Relaxed structures: Fm-3m YH2(111) on Fm-3m TiC(100)

5 cells of YH2(111) on 6 of TiC(100), with [1-21] along [011]; the film is strained by +0.0% and −3.8% in the plane and +0.7% along its normal. The learned potential PET-MAD placed the film on the substrate, for up to three pairs of terminations. DFT then relaxed up to 6 Å on each side of the interface, with the rest of the substrate held and the rest of the film rigid, and the same atoms of each slab alone.

The strained slab of Fm-3m YH2(111) alone (40 H and 20 Y atoms), relaxed in r2SCAN+rVV10:
60
Lattice="-6.1178 0 0 -3.0589 -9.1767 0 0 0 24" pbc="T T F"
H -8.821 -8.564 6.585
H -5.762 -6.729 6.585
H -2.704 -4.894 6.585
H -5.762 -3.058 6.585
H -2.704 -1.223 6.585
Y -4.761 -8.564 7.557
Y -7.82 -6.729 7.557
Y -4.761 -4.894 7.557
Y -1.703 -3.058 7.557
Y -4.761 -1.223 7.557
H -6.831 -8.565 8.217
H -3.772 -6.729 8.217
H -6.831 -4.894 8.217
H -3.772 -3.059 8.217
H -0.713 -1.223 8.217
H -4.781 -8.569 9.715
H -7.84 -6.734 9.715
H -4.781 -4.898 9.715
H -1.722 -3.063 9.715
H -4.781 -1.228 9.715
Y -6.849 -8.569 10.491
Y -3.79 -6.734 10.491
Y -6.849 -4.898 10.491
Y -3.79 -3.063 10.491
Y -0.731 -1.228 10.491
H -8.913 -8.568 11.281
H -5.854 -6.732 11.281
H -2.795 -4.897 11.281
H -5.854 -3.062 11.281
H -2.795 -1.226 11.281
H -6.863 -8.566 12.73
H -3.804 -6.731 12.73
H -6.863 -4.895 12.73
H -3.804 -3.06 12.73
H -0.746 -1.224 12.73
Y -8.927 -8.568 13.5
Y -5.868 -6.732 13.5
Y -2.809 -4.897 13.5
Y -5.868 -3.062 13.5
Y -2.809 -1.226 13.5
H -4.87 -8.564 14.297
H -7.929 -6.729 14.297
H -4.87 -4.893 14.297
H -1.811 -3.058 14.297
H -4.87 -1.223 14.297
H -8.94 -8.563 15.781
H -5.881 -6.728 15.781
H -2.823 -4.892 15.781
H -5.881 -3.057 15.781
H -2.823 -1.222 15.781
Y -4.883 -8.565 16.489
Y -7.942 -6.73 16.489
Y -4.883 -4.894 16.489
Y -1.824 -3.059 16.489
Y -4.883 -1.224 16.489
H -6.936 -8.558 17.447
H -3.877 -6.723 17.447
H -6.936 -4.888 17.447
H -3.877 -3.052 17.447
H -0.818 -1.217 17.447
